Relaxed structures: Imma Ca3GeO(011) on P63/mmc MoSe2(0001)

2 cells of Ca3GeO(011) on 8 of MoSe2(0001), with [100] along [11-20]; the film is strained by −0.3% and −0.4% in the plane and +0.3% along its normal. The learned potential PET-MAD placed the film on the substrate, for up to three pairs of terminations. DFT then relaxed up to 6 Å on each side of the interface, with the rest of the substrate held and the rest of the film rigid, and the same atoms of each slab alone.

The interface (60 Ca, 20 Ge, 32 Mo, 20 O and 64 Se atoms), relaxed in r2SCAN+rVV10:
196
Lattice="6.6199 0 0 0 11.466 0 0 0 64.8" pbc="T T F"
Se 1.66 0.955 6.692
Se 4.97 0.955 6.692
Se 0.005 3.822 6.692
Se 3.315 3.822 6.692
Se 1.66 6.688 6.692
Se 4.97 6.688 6.692
Se 0.005 9.555 6.692
Se 3.315 9.555 6.692
Mo 0.003 1.91 8.346
Mo 3.313 1.91 8.346
Mo 1.658 4.777 8.346
Mo 4.968 4.777 8.346
Mo 0.003 7.643 8.346
Mo 3.313 7.643 8.346
Mo 1.658 10.51 8.346
Mo 4.968 10.51 8.346
Se 1.657 0.954 9.995
Se 4.967 0.954 9.995
Se 0.002 3.82 9.995
Se 3.312 3.82 9.995
Se 1.657 6.687 9.995
Se 4.967 6.687 9.995
Se 0.002 9.553 9.995
Se 3.312 9.553 9.995
Se 0 1.911 13.28
Se 3.31 1.911 13.28
Se 1.655 4.777 13.28
Se 4.965 4.777 13.28
Se 0 7.644 13.28
Se 3.31 7.644 13.28
Se 1.655 10.51 13.28
Se 4.965 10.51 13.28
Mo 1.655 0.956 14.939
Mo 4.965 0.956 14.939
Mo 0 3.822 14.939
Mo 3.31 3.822 14.939
Mo 1.655 6.688 14.939
Mo 4.965 6.688 14.939
Mo 0 9.555 14.939
Mo 3.31 9.555 14.939
Se 0 1.911 16.599
Se 3.31 1.911 16.599
Se 1.655 4.777 16.599
Se 4.965 4.777 16.599
Se 0 7.644 16.599
Se 3.31 7.644 16.599
Se 1.655 10.51 16.599
Se 4.965 10.51 16.599
Se 1.655 0.956 19.843
Se 4.965 0.956 19.843
Se 0 3.822 19.843
Se 3.31 3.822 19.843
Se 1.655 6.688 19.843
Se 4.965 6.688 19.843
Se 0 9.555 19.843
Se 3.31 9.555 19.843
Mo 0 1.911 21.502
Mo 3.31 1.911 21.502
Mo 1.655 4.777 21.502
Mo 4.965 4.777 21.502
Mo 0 7.644 21.502
Mo 3.31 7.644 21.502
Mo 1.655 10.51 21.502
Mo 4.965 10.51 21.502
Se 1.655 0.956 23.162
Se 4.965 0.956 23.162
Se 0 3.822 23.162
Se 3.31 3.822 23.162
Se 1.655 6.688 23.162
Se 4.965 6.688 23.162
Se 0 9.555 23.162
Se 3.31 9.555 23.162
Se 3.299 1.978 26.431
Se 1.623 4.818 26.429
Se 4.957 4.816 26.438
Se 6.603 7.648 26.413
Se 1.654 10.554 26.401
Se 4.95 10.558 26.407
Se 6.607 1.964 26.464
Se 3.292 7.667 26.477
Mo 6.615 9.574 28.05
Mo 1.664 0.988 28.083
Mo 4.936 0.993 28.089
Mo 3.281 3.905 28.098
Mo 6.608 3.892 28.113
Mo 1.599 6.697 28.104
Mo 4.983 6.703 28.104
Mo 3.3 9.619 28.077
Se 3.292 1.996 29.723
Se 1.607 10.539 29.711
Se 4.998 10.526 29.705
Se 0 1.936 29.795
Se 1.619 4.833 29.83
Se 4.952 4.833 29.811
Se 3.289 7.683 29.794
Se 6.604 7.679 29.798
O 3.396 0.158 31.793
Ca 3.054 9.651 32.216
Ca 6.403 3.841 32.298
Ca 5.3 0.674 32.366
Ca 1.654 6.713 32.529
Ca 4.928 6.895 32.458
Ca 2 1.36 32.682
Ge 0.017 9.522 32.749
Ge 3.273 4.14 32.796
O 6.607 2.11 33.784
O 3.277 7.787 33.765
Ca 4.841 2.998 35.094
Ge 6.558 5.928 35.112
Ca 4.898 8.93 35.109
Ca 1.494 3.279 35.2
Ca 1.65 8.827 35.161
Ge 3.294 0.135 35.344
Ca 3.368 5.993 35.341
Ca 0.065 0.262 35.361
O 3.262 3.995 36.604
O 6.595 9.707 36.598
Ca 3.273 1.933 37.701
Ca 6.583 7.666 37.701
Ge 6.586 2.092 37.94
Ge 3.277 7.825 37.94
Ca 1.618 4.801 38.051
Ca 4.928 4.799 38.05
Ca 1.618 10.532 38.05
Ca 4.928 10.534 38.051
O 3.273 0.189 39.299
O 6.583 5.922 39.299
Ca 1.617 1.311 40.543
Ca 4.929 1.312 40.541
Ca 1.619 7.045 40.541
Ca 4.926 7.044 40.543
Ge 3.276 4.016 40.654
Ge 6.586 9.749 40.654
Ca 6.585 4.174 40.89
Ca 3.275 9.907 40.89
O 6.582 2.111 42.026
O 3.271 7.843 42.026
Ca 6.583 0.047 43.154
Ca 3.273 5.78 43.154
Ge 3.277 0.206 43.393
Ge 6.586 5.939 43.393
Ca 1.618 2.914 43.504
Ca 4.928 2.915 43.505
Ca 1.618 8.648 43.505
Ca 4.928 8.647 43.504
O 3.273 4.037 44.752
O 6.583 9.77 44.752
Ca 1.617 5.158 45.996
Ca 4.929 5.159 45.995
Ca 1.619 10.892 45.995
Ca 4.926 10.891 45.996
Ge 6.586 2.13 46.108
Ge 3.276 7.863 46.108
Ca 3.275 2.289 46.343
Ca 6.585 8.022 46.343
O 3.271 0.225 47.48
O 6.582 5.958 47.48
Ca 6.583 3.895 48.608
Ca 3.273 9.628 48.608
Ge 3.277 4.054 48.846
Ge 6.586 9.787 48.846
Ca 1.618 1.03 48.958
Ca 4.928 1.028 48.957
Ca 1.618 6.761 48.957
Ca 4.928 6.763 48.958
O 6.583 2.151 50.206
O 3.273 7.884 50.206
Ca 1.619 3.274 51.448
Ca 4.926 3.273 51.45
Ca 1.617 9.006 51.45
Ca 4.929 9.007 51.448
Ge 3.276 0.244 51.561
Ge 6.586 5.978 51.561
Ca 6.585 0.403 51.797
Ca 3.275 6.136 51.797
O 3.274 4.073 52.894
O 6.581 9.787 52.916
Ca 3.27 2.012 54.015
Ca 6.579 7.715 54.053
Ge 3.272 7.864 54.211
Ge 6.589 2.211 54.272
Ca 1.663 4.902 54.427
Ca 4.912 4.886 54.405
Ca 1.646 10.513 54.449
Ca 4.906 10.519 54.446
O 3.273 0.263 55.675
O 6.581 5.982 55.739
Ca 1.605 1.345 56.708
Ca 4.947 1.347 56.703
Ge 3.288 3.939 56.897
Ca 1.647 7.298 56.931
Ca 4.846 7.253 56.913
Ge 6.582 10.042 56.977
Ca 6.581 4.272 57.172
Ca 3.288 10.029 57.725
O 3.261 8.026 58.039

The strained slab of Imma Ca3GeO(011) alone (60 Ca, 20 Ge and 20 O atoms), relaxed in r2SCAN+rVV10:
100
Lattice="6.6199 0 0 0 11.466 0 0 0 40.32" pbc="T T F"
O 3.4 0.199 6.87
Ca 2.974 9.711 7.344
Ca 5.237 0.572 7.79
Ca 6.363 3.884 7.766
Ca 2.09 1.374 7.996
Ge 3.234 4.273 8.04
Ge 6.602 9.428 7.966
Ca 4.891 6.919 8.111
Ca 1.574 6.771 8.216
O 6.608 2.142 9.112
O 3.238 7.893 9.248
Ca 4.802 3.1 10.463
Ca 1.643 9.033 10.515
Ca 4.888 9.092 10.471
Ca 1.52 3.339 10.559
Ge 6.51 5.924 10.604
Ge 3.301 0.272 10.662
Ca 0.061 0.402 10.781
Ca 3.333 6.118 10.868
O 3.248 4.066 11.989
O 6.588 9.817 11.972
Ca 3.267 2.01 13.098
Ca 6.577 7.743 13.098
Ge 6.581 2.169 13.336
Ge 3.271 7.902 13.336
Ca 1.612 4.878 13.448
Ca 4.923 4.876 13.447
Ca 1.613 10.609 13.447
Ca 4.922 10.611 13.448
O 3.267 0.266 14.696
O 6.577 5.999 14.696
Ca 1.611 1.388 15.94
Ca 4.923 1.389 15.938
Ca 1.613 7.122 15.938
Ca 4.921 7.121 15.94
Ge 3.27 4.093 16.051
Ge 6.58 9.826 16.051
Ca 6.579 4.251 16.287
Ca 3.269 9.984 16.287
O 6.576 2.187 17.423
O 3.266 7.92 17.423
Ca 6.577 0.124 18.551
Ca 3.267 5.857 18.551
Ge 3.271 0.283 18.79
Ge 6.581 6.016 18.79
Ca 1.613 2.991 18.901
Ca 4.922 2.992 18.901
Ca 1.612 8.725 18.901
Ca 4.923 8.724 18.901
O 3.267 4.114 20.149
O 6.577 9.847 20.149
Ca 1.611 5.235 21.393
Ca 4.923 5.236 21.391
Ca 1.613 10.969 21.391
Ca 4.921 10.968 21.393
Ge 6.58 2.207 21.504
Ge 3.27 7.94 21.504
Ca 3.269 2.365 21.74
Ca 6.579 8.098 21.74
O 3.266 0.302 22.877
O 6.576 6.035 22.877
Ca 6.577 3.972 24.004
Ca 3.267 9.705 24.004
Ge 3.271 4.13 24.243
Ge 6.581 9.863 24.243
Ca 1.612 1.107 24.355
Ca 4.923 1.105 24.354
Ca 1.613 6.838 24.354
Ca 4.922 6.84 24.355
O 6.577 2.228 25.603
O 3.267 7.961 25.603
Ca 4.921 3.35 26.846
Ca 1.613 3.35 26.845
Ca 1.611 9.083 26.846
Ca 4.923 9.084 26.845
Ge 3.27 0.321 26.958
Ge 6.58 6.054 26.958
Ca 6.579 0.48 27.193
Ca 3.269 6.213 27.193
O 3.268 4.149 28.291
O 6.575 9.864 28.313
Ca 3.264 2.089 29.412
Ca 6.573 7.792 29.45
Ge 3.266 7.941 29.608
Ge 6.583 2.288 29.668
Ca 1.657 4.978 29.823
Ca 4.906 4.963 29.802
Ca 1.641 10.589 29.846
Ca 4.9 10.596 29.842
O 3.267 0.339 31.072
O 6.575 6.059 31.136
Ca 1.599 1.421 32.105
Ca 4.941 1.423 32.099
Ge 3.282 4.016 32.293
Ca 4.84 7.33 32.31
Ca 1.642 7.375 32.328
Ge 6.576 10.119 32.374
Ca 6.575 4.349 32.568
Ca 3.283 10.106 33.122
O 3.256 8.103 33.436

The interface (60 Ca, 20 Ge, 32 Mo, 20 O and 64 Se atoms), relaxed in r2SCAN+rVV10:
196
Lattice="6.6199 0 0 0 11.466 0 0 0 64.8" pbc="T T F"
Se 1.66 0.955 6.691
Se 4.97 0.955 6.691
Se 0.005 3.822 6.691
Se 3.315 3.822 6.691
Se 1.66 6.688 6.691
Se 4.97 6.688 6.691
Se 0.005 9.555 6.691
Se 3.315 9.555 6.691
Mo 0.003 1.91 8.346
Mo 3.313 1.91 8.346
Mo 1.658 4.777 8.346
Mo 4.968 4.777 8.346
Mo 0.003 7.643 8.346
Mo 3.313 7.643 8.346
Mo 1.658 10.51 8.346
Mo 4.968 10.51 8.346
Se 1.657 0.954 9.995
Se 4.967 0.954 9.995
Se 0.002 3.82 9.995
Se 3.312 3.82 9.995
Se 1.657 6.687 9.995
Se 4.967 6.687 9.995
Se 0.002 9.553 9.995
Se 3.312 9.553 9.995
Se 0 1.911 13.28
Se 3.31 1.911 13.28
Se 1.655 4.777 13.28
Se 4.965 4.777 13.28
Se 0 7.644 13.28
Se 3.31 7.644 13.28
Se 1.655 10.51 13.28
Se 4.965 10.51 13.28
Mo 1.655 0.956 14.939
Mo 4.965 0.956 14.939
Mo 0 3.822 14.939
Mo 3.31 3.822 14.939
Mo 1.655 6.688 14.939
Mo 4.965 6.688 14.939
Mo 0 9.555 14.939
Mo 3.31 9.555 14.939
Se 0 1.911 16.598
Se 3.31 1.911 16.598
Se 1.655 4.777 16.598
Se 4.965 4.777 16.598
Se 0 7.644 16.598
Se 3.31 7.644 16.598
Se 1.655 10.51 16.598
Se 4.965 10.51 16.598
Se 1.655 0.956 19.843
Se 4.965 0.956 19.843
Se 0 3.822 19.843
Se 3.31 3.822 19.843
Se 1.655 6.688 19.843
Se 4.965 6.688 19.843
Se 0 9.555 19.843
Se 3.31 9.555 19.843
Mo 0 1.911 21.502
Mo 3.31 1.911 21.502
Mo 1.655 4.777 21.502
Mo 4.965 4.777 21.502
Mo 0 7.644 21.502
Mo 3.31 7.644 21.502
Mo 1.655 10.51 21.502
Mo 4.965 10.51 21.502
Se 1.655 0.956 23.161
Se 4.965 0.956 23.161
Se 0 3.822 23.161
Se 3.31 3.822 23.161
Se 1.655 6.688 23.161
Se 4.965 6.688 23.161
Se 0 9.555 23.161
Se 3.31 9.555 23.161
Se 3.356 1.914 26.424
Se 1.696 4.754 26.435
Se 5.023 4.751 26.427
Se 0.057 7.577 26.412
Se 1.707 10.495 26.395
Se 5.006 10.493 26.392
Se 0.044 1.905 26.459
Se 3.363 7.604 26.471
Mo 0.044 9.512 28.037
Mo 1.717 0.928 28.076
Mo 4.993 0.918 28.078
Mo 0.046 3.835 28.112
Mo 3.362 3.834 28.097
Mo 1.685 6.634 28.106
Mo 5.046 6.632 28.094
Mo 3.362 9.559 28.071
Se 3.357 1.927 29.714
Se 1.667 10.452 29.688
Se 5.049 10.462 29.708
Se 0.036 1.884 29.787
Se 1.691 4.761 29.829
Se 5.031 4.757 29.818
Se 0.055 7.615 29.778
Se 3.377 7.64 29.793
O 3.392 11.425 31.776
Ca 1.489 0.569 32.197
Ca 4.83 1.26 32.429
Ca 5.088 6.551 32.385
Ca 1.824 6.803 32.36
Ca 0.404 3.733 32.539
Ca 3.755 9.576 32.595
Ge 3.477 3.875 32.74
Ge 0.188 9.313 32.8
O 0.17 1.836 33.764
O 3.513 7.514 33.769
Ge 0.205 5.609 35.105
Ca 3.417 5.581 35.09
Ca 0.078 11.308 35.061
Ca 1.947 2.555 35.222
Ca 5.242 2.774 35.307
Ca 5.211 8.335 35.294
Ca 1.9 8.506 35.256
Ge 3.529 11.378 35.333
O 3.516 3.753 36.597
O 0.203 9.464 36.598
Ca 1.855 4.844 37.811
Ca 5.167 4.845 37.809
Ca 1.857 10.578 37.809
Ca 5.165 10.577 37.811
Ge 0.204 1.815 37.922
Ge 3.514 7.548 37.922
Ca 3.513 1.974 38.158
Ca 0.203 7.707 38.158
O 0.2 5.643 39.294
O 3.51 11.376 39.294
Ca 0.202 3.58 40.422
Ca 3.511 9.313 40.422
Ge 3.515 3.739 40.661
Ge 0.205 9.472 40.661
Ca 1.856 0.715 40.772
Ca 5.167 0.713 40.772
Ca 1.857 6.446 40.772
Ca 5.166 6.448 40.772
O 0.201 1.836 42.02
O 3.511 7.569 42.02
Ca 1.857 2.959 43.263
Ca 5.165 2.958 43.264
Ca 1.855 8.691 43.264
Ca 5.167 8.692 43.263
Ge 0.204 5.663 43.376
Ge 3.514 11.396 43.376
Ca 0.203 0.088 43.611
Ca 3.513 5.821 43.611
O 3.51 3.758 44.748
O 0.2 9.491 44.748
Ca 3.511 1.694 45.876
Ca 0.202 7.427 45.876
Ge 0.205 1.853 46.114
Ge 3.515 7.586 46.114
Ca 1.856 4.562 46.226
Ca 5.167 4.561 46.225
Ca 1.857 10.294 46.225
Ca 5.166 10.295 46.226
O 0.201 5.684 47.474
O 3.511 11.417 47.474
Ca 1.855 1.072 48.717
Ca 5.167 1.073 48.716
Ca 1.857 6.806 48.716
Ca 5.165 6.805 48.717
Ge 3.514 3.777 48.829
Ge 0.204 9.51 48.829
Ca 0.203 3.936 49.065
Ca 3.513 9.669 49.065
O 0.2 1.872 50.201
O 3.51 7.605 50.201
Ca 3.511 5.542 51.329
Ca 0.202 11.275 51.329
Ge 0.205 5.701 51.567
Ge 3.515 11.434 51.567
Ca 1.857 2.675 51.678
Ca 5.166 2.677 51.679
Ca 1.856 8.41 51.679
Ca 5.167 8.408 51.678
O 3.51 3.799 52.887
O 0.201 9.515 52.891
Ca 1.89 4.946 54.195
Ca 5.138 4.946 54.185
Ge 3.516 7.624 54.212
Ca 1.866 10.559 54.175
Ca 5.163 10.562 54.18
Ge 0.204 1.882 54.288
Ca 3.511 2.022 54.398
Ca 0.202 7.773 54.562
O 3.51 0.009 55.668
O 0.197 5.704 55.715
Ca 0.203 3.701 56.682
Ca 1.844 0.824 56.934
Ca 5.173 0.83 56.938
Ge 3.512 3.691 56.918
Ca 3.517 9.329 56.906
Ge 0.202 9.705 56.865
Ca 1.901 6.547 57.298
Ca 5.093 6.529 57.281
O 3.505 7.578 58.053

The strained slab of Imma Ca3GeO(011) alone (60 Ca, 20 Ge and 20 O atoms), relaxed in r2SCAN+rVV10:
100
Lattice="6.6199 0 0 0 11.466 0 0 0 40.32" pbc="T T F"
O 3.81 11.419 6.878
Ca 5.795 0.348 7.199
Ca 2.57 1.3 7.884
Ge 3.611 4.03 7.926
Ca 5.198 6.739 7.913
Ca 1.908 6.57 8.01
Ca 3.368 9.673 7.98
Ca 0.08 3.693 8.053
Ge 0.295 9.16 8.06
O 0.348 1.746 9.047
O 3.555 7.541 9.231
Ca 0.356 11.226 10.295
Ca 3.647 5.527 10.513
Ge 0.246 5.57 10.536
Ca 5.116 2.483 10.591
Ca 1.903 8.369 10.728
Ca 5.191 8.489 10.668
Ge 3.536 11.363 10.678
Ca 1.814 2.687 10.752
O 3.556 3.715 11.962
O 0.254 9.46 11.971
Ca 1.907 4.839 13.194
Ca 5.219 4.84 13.193
Ca 1.909 10.573 13.193
Ca 5.217 10.572 13.194
Ge 0.256 1.811 13.306
Ge 3.566 7.544 13.306
Ca 3.565 1.969 13.541
Ca 0.255 7.702 13.541
O 0.252 5.639 14.678
O 3.562 11.372 14.678
Ca 0.253 3.575 15.806
Ca 3.563 9.308 15.806
Ge 3.567 3.734 16.044
Ge 0.257 9.467 16.044
Ca 1.908 0.71 16.156
Ca 5.218 0.709 16.155
Ca 1.909 6.442 16.155
Ca 5.218 6.443 16.156
O 0.253 1.832 17.404
O 3.563 7.565 17.404
Ca 1.909 2.954 18.646
Ca 5.217 2.953 18.648
Ca 1.907 8.686 18.648
Ca 5.219 8.687 18.646
Ge 0.256 5.658 18.759
Ge 3.566 11.391 18.759
Ca 0.255 0.084 18.995
Ca 3.565 5.817 18.995
O 3.562 3.753 20.131
O 0.252 9.486 20.131
Ca 3.563 1.69 21.259
Ca 0.253 7.423 21.259
Ge 0.257 1.849 21.498
Ge 3.567 7.582 21.498
Ca 1.908 4.558 21.609
Ca 5.218 4.556 21.609
Ca 1.909 10.289 21.609
Ca 5.218 10.291 21.609
O 0.253 5.679 22.857
O 3.563 11.412 22.857
Ca 1.907 1.068 24.101
Ca 5.219 1.069 24.1
Ca 1.909 6.802 24.1
Ca 5.217 6.801 24.101
Ge 3.566 3.772 24.212
Ge 0.256 9.506 24.212
Ca 0.255 3.931 24.448
Ca 3.565 9.664 24.448
O 0.252 1.867 25.585
O 3.562 7.6 25.585
Ca 3.563 5.537 26.712
Ca 0.253 11.27 26.712
Ge 0.257 5.696 26.951
Ge 3.567 11.429 26.951
Ca 1.909 2.671 27.062
Ca 5.218 2.672 27.063
Ca 1.908 8.405 27.063
Ca 5.218 8.403 27.062
O 3.562 3.795 28.27
O 0.253 9.51 28.274
Ca 1.942 4.941 29.579
Ca 5.189 4.941 29.569
Ge 3.567 7.619 29.596
Ca 1.918 10.555 29.558
Ca 5.215 10.557 29.563
Ge 0.256 1.877 29.672
Ca 3.563 2.018 29.781
Ca 0.254 7.769 29.946
O 3.562 0.004 31.052
O 0.249 5.699 31.098
Ca 0.255 3.696 32.066
Ge 0.254 9.701 32.248
Ca 1.895 0.819 32.318
Ca 5.224 0.826 32.322
Ge 3.564 3.686 32.302
Ca 3.569 9.324 32.289
Ca 1.953 6.543 32.682
Ca 5.145 6.524 32.665
O 3.556 7.574 33.437

The interface (60 Ca, 20 Ge, 32 Mo, 20 O and 64 Se atoms), relaxed in r2SCAN+rVV10:
196
Lattice="6.6199 0 0 0 11.466 0 0 0 67.2" pbc="T T F"
Se 1.66 0.955 6.666
Se 4.97 0.955 6.666
Se 0.005 3.822 6.666
Se 3.315 3.822 6.666
Se 1.66 6.688 6.666
Se 4.97 6.688 6.666
Se 0.005 9.555 6.666
Se 3.315 9.555 6.666
Mo 0.003 1.91 8.32
Mo 3.313 1.91 8.32
Mo 1.658 4.777 8.32
Mo 4.968 4.777 8.32
Mo 0.003 7.643 8.32
Mo 3.313 7.643 8.32
Mo 1.658 10.51 8.32
Mo 4.968 10.51 8.32
Se 1.657 0.954 9.969
Se 4.967 0.954 9.969
Se 0.002 3.82 9.969
Se 3.312 3.82 9.969
Se 1.657 6.687 9.969
Se 4.967 6.687 9.969
Se 0.002 9.553 9.969
Se 3.312 9.553 9.969
Se 0 1.911 13.254
Se 3.31 1.911 13.254
Se 1.655 4.777 13.254
Se 4.965 4.777 13.254
Se 0 7.644 13.254
Se 3.31 7.644 13.254
Se 1.655 10.51 13.254
Se 4.965 10.51 13.254
Mo 1.655 0.956 14.913
Mo 4.965 0.956 14.913
Mo 0 3.822 14.913
Mo 3.31 3.822 14.913
Mo 1.655 6.688 14.913
Mo 4.965 6.688 14.913
Mo 0 9.555 14.913
Mo 3.31 9.555 14.913
Se 0 1.911 16.573
Se 3.31 1.911 16.573
Se 1.655 4.777 16.573
Se 4.965 4.777 16.573
Se 0 7.644 16.573
Se 3.31 7.644 16.573
Se 1.655 10.51 16.573
Se 4.965 10.51 16.573
Se 1.655 0.956 19.817
Se 4.965 0.956 19.817
Se 0 3.822 19.817
Se 3.31 3.822 19.817
Se 1.655 6.688 19.817
Se 4.965 6.688 19.817
Se 0 9.555 19.817
Se 3.31 9.555 19.817
Mo 0 1.911 21.476
Mo 3.31 1.911 21.476
Mo 1.655 4.777 21.476
Mo 4.965 4.777 21.476
Mo 0 7.644 21.476
Mo 3.31 7.644 21.476
Mo 1.655 10.51 21.476
Mo 4.965 10.51 21.476
Se 1.655 0.956 23.136
Se 4.965 0.956 23.136
Se 0 3.822 23.136
Se 3.31 3.822 23.136
Se 1.655 6.688 23.136
Se 4.965 6.688 23.136
Se 0 9.555 23.136
Se 3.31 9.555 23.136
Se 3.266 1.87 26.333
Se 6.581 1.861 26.343
Se 1.62 4.723 26.347
Se 4.921 4.72 26.297
Se 3.269 7.612 26.334
Se 6.579 7.61 26.325
Se 1.613 10.502 26.329
Se 4.923 10.494 26.326
Mo 1.627 0.921 28.016
Mo 4.91 0.925 28.004
Mo 3.312 3.763 27.999
Mo 6.536 3.777 27.989
Mo 4.927 6.603 27.974
Mo 1.611 6.653 27.988
Mo 6.585 9.547 27.981
Mo 3.259 9.555 27.986
Se 1.602 4.673 29.616
Se 3.309 7.643 29.612
Se 6.533 7.636 29.602
Se 3.277 1.868 29.687
Se 6.569 1.873 29.679
Se 4.942 4.725 29.699
Se 1.611 10.476 29.682
Se 4.924 10.488 29.662
Ca 1.602 6.628 31.657
O 3.197 5.628 32.738
Ca 4.923 4.375 32.985
Ge 3.168 1.7 33.84
Ca 1.808 10.121 33.753
Ca 6.361 1.414 34
Ca 1.847 4.415 34.026
Ge 0.207 7.402 34.004
Ca 3.74 7.304 34.066
O 6.523 3.488 35.012
O 3.272 9.272 35.199
Ca 3.404 11.33 36.231
Ca 6.469 5.564 36.288
Ca 4.757 2.853 36.435
Ca 5.143 8.684 36.476
Ca 1.476 2.611 36.639
Ge 3.26 5.481 36.606
Ca 1.768 8.366 36.62
Ge 0.08 11.262 36.553
O 3.288 1.663 37.85
O 6.607 7.394 37.859
Ca 1.646 0.561 39.081
Ca 4.958 0.56 39.079
Ca 1.648 6.293 39.079
Ca 4.956 6.294 39.081
Ge 6.615 3.59 39.192
Ge 3.305 9.322 39.192
Ca 3.304 3.431 39.428
Ca 6.614 9.164 39.428
O 3.301 5.495 40.564
O 6.61 11.228 40.564
Ca 6.612 1.825 41.692
Ca 3.302 7.558 41.692
Ge 3.306 1.666 41.931
Ge 6.616 7.399 41.931
Ca 1.647 4.69 42.042
Ca 4.958 4.691 42.042
Ca 1.648 10.425 42.042
Ca 4.957 10.423 42.042
O 6.612 3.569 43.29
O 3.302 9.302 43.29
Ca 1.648 2.446 44.533
Ca 4.956 2.447 44.534
Ca 1.646 8.18 44.534
Ca 4.958 8.179 44.533
Ge 3.305 5.475 44.646
Ge 6.615 11.208 44.646
Ca 6.614 5.317 44.881
Ca 3.304 11.05 44.881
O 3.301 1.647 46.018
O 6.61 7.38 46.018
Ca 3.302 3.71 47.146
Ca 6.612 9.444 47.146
Ge 6.616 3.552 47.384
Ge 3.306 9.285 47.384
Ca 1.647 0.843 47.496
Ca 4.958 0.844 47.495
Ca 1.648 6.577 47.495
Ca 4.957 6.576 47.496
O 3.302 5.454 48.744
O 6.612 11.187 48.744
Ca 1.646 4.332 49.988
Ca 4.958 4.332 49.986
Ca 1.648 10.065 49.986
Ca 4.956 10.066 49.988
Ge 3.305 1.628 50.099
Ge 6.615 7.361 50.099
Ca 6.614 1.469 50.335
Ca 3.304 7.202 50.335
O 6.61 3.533 51.471
O 3.301 9.266 51.471
Ca 6.612 5.596 52.599
Ca 3.302 11.329 52.599
Ge 3.306 5.437 52.837
Ge 6.616 11.17 52.837
Ca 1.648 2.73 52.948
Ca 4.957 2.728 52.949
Ca 1.647 8.461 52.949
Ca 4.958 8.463 52.948
O 3.288 1.617 54.152
O 6.613 7.358 54.185
Ca 1.791 6.359 55.345
Ca 1.5 0.699 55.434
Ca 4.762 0.38 55.496
Ge 0.067 3.52 55.477
Ge 3.296 9.219 55.501
Ca 5.132 6.1 55.604
Ca 6.526 9.15 55.743
Ca 3.468 3.389 55.816
O 3.231 5.46 56.83
O 6.478 11.213 56.98
Ca 6.248 1.829 57.971
Ca 3.568 7.384 58.042
Ge 3.143 1.523 58.116
Ca 1.65 4.59 58.117
Ca 1.759 10.338 58.067
Ge 0.147 7.4 58.235
Ca 4.858 10.279 58.667
O 3.122 9.1 59.437
Ca 1.552 8.26 60.574

The strained slab of Imma Ca3GeO(011) alone (60 Ca, 20 Ge and 20 O atoms), relaxed in r2SCAN+rVV10:
100
Lattice="6.6199 0 0 0 11.466 0 0 0 43.2" pbc="T T F"
Ca 1.57 6.5 7.041
O 3.122 5.659 8.184
Ca 4.873 4.494 8.962
Ge 0.143 7.336 9.377
Ge 3.125 1.75 9.473
Ca 1.776 4.431 9.55
Ca 1.633 10.156 9.48
Ca 6.278 1.467 9.621
Ca 3.574 7.389 9.559
O 6.475 3.551 10.632
O 3.209 9.286 10.788
Ca 3.427 11.352 11.805
Ca 6.512 5.601 11.884
Ca 4.774 2.882 12.116
Ge 3.282 5.534 12.105
Ca 5.089 8.65 12.05
Ge 0.06 11.237 12.129
Ca 1.492 2.617 12.199
Ca 1.77 8.408 12.27
O 3.28 1.672 13.441
O 6.599 7.395 13.416
Ca 1.638 0.557 14.667
Ca 4.95 0.556 14.665
Ca 1.641 6.289 14.665
Ca 4.948 6.29 14.667
Ge 6.608 3.586 14.778
Ge 3.298 9.319 14.778
Ca 3.297 3.427 15.014
Ca 6.607 9.16 15.014
O 3.293 5.491 16.15
O 6.603 11.224 16.15
Ca 6.605 1.821 17.278
Ca 3.295 7.554 17.278
Ge 3.298 1.662 17.516
Ge 6.608 7.395 17.516
Ca 1.64 4.686 17.628
Ca 4.95 4.688 17.627
Ca 1.64 10.421 17.627
Ca 4.95 10.419 17.628
O 6.604 3.565 18.876
O 3.294 9.298 18.876
Ca 1.641 2.442 20.118
Ca 4.948 2.443 20.12
Ca 1.638 8.176 20.12
Ca 4.95 8.175 20.118
Ge 3.298 5.471 20.231
Ge 6.608 11.204 20.231
Ca 6.607 5.313 20.467
Ca 3.297 11.046 20.467
O 3.293 1.643 21.603
O 6.603 7.376 21.603
Ca 3.295 3.707 22.731
Ca 6.605 9.44 22.731
Ge 6.608 3.548 22.97
Ge 3.298 9.281 22.97
Ca 1.64 0.839 23.081
Ca 4.95 0.84 23.081
Ca 1.64 6.573 23.081
Ca 4.95 6.572 23.081
O 3.294 5.45 24.329
O 6.604 11.183 24.329
Ca 1.638 4.329 25.573
Ca 4.95 4.328 25.572
Ca 1.641 10.061 25.572
Ca 4.948 10.062 25.573
Ge 3.298 1.624 25.685
Ge 6.608 7.357 25.685
Ca 6.607 1.465 25.92
Ca 3.297 7.198 25.92
O 6.603 3.529 27.057
O 3.293 9.262 27.057
Ca 6.605 5.592 28.185
Ca 3.295 11.325 28.185
Ge 3.298 5.433 28.423
Ge 6.608 11.166 28.423
Ca 1.64 2.726 28.534
Ca 4.95 2.724 28.535
Ca 1.64 8.457 28.535
Ca 4.95 8.459 28.534
O 3.28 1.613 29.738
O 6.606 7.354 29.771
Ca 1.784 6.355 30.931
Ca 1.492 0.695 31.02
Ca 4.754 0.376 31.082
Ge 0.06 3.516 31.063
Ge 3.289 9.214 31.087
Ca 5.125 6.096 31.19
Ca 6.519 9.146 31.329
Ca 3.46 3.385 31.402
O 3.224 5.456 32.416
O 6.471 11.209 32.566
Ca 6.241 1.825 33.556
Ca 3.561 7.38 33.627
Ge 3.136 1.519 33.702
Ca 1.643 4.586 33.702
Ca 1.752 10.334 33.652
Ge 0.139 7.396 33.821
Ca 4.851 10.275 34.253
O 3.115 9.096 35.023
Ca 1.545 8.256 36.159
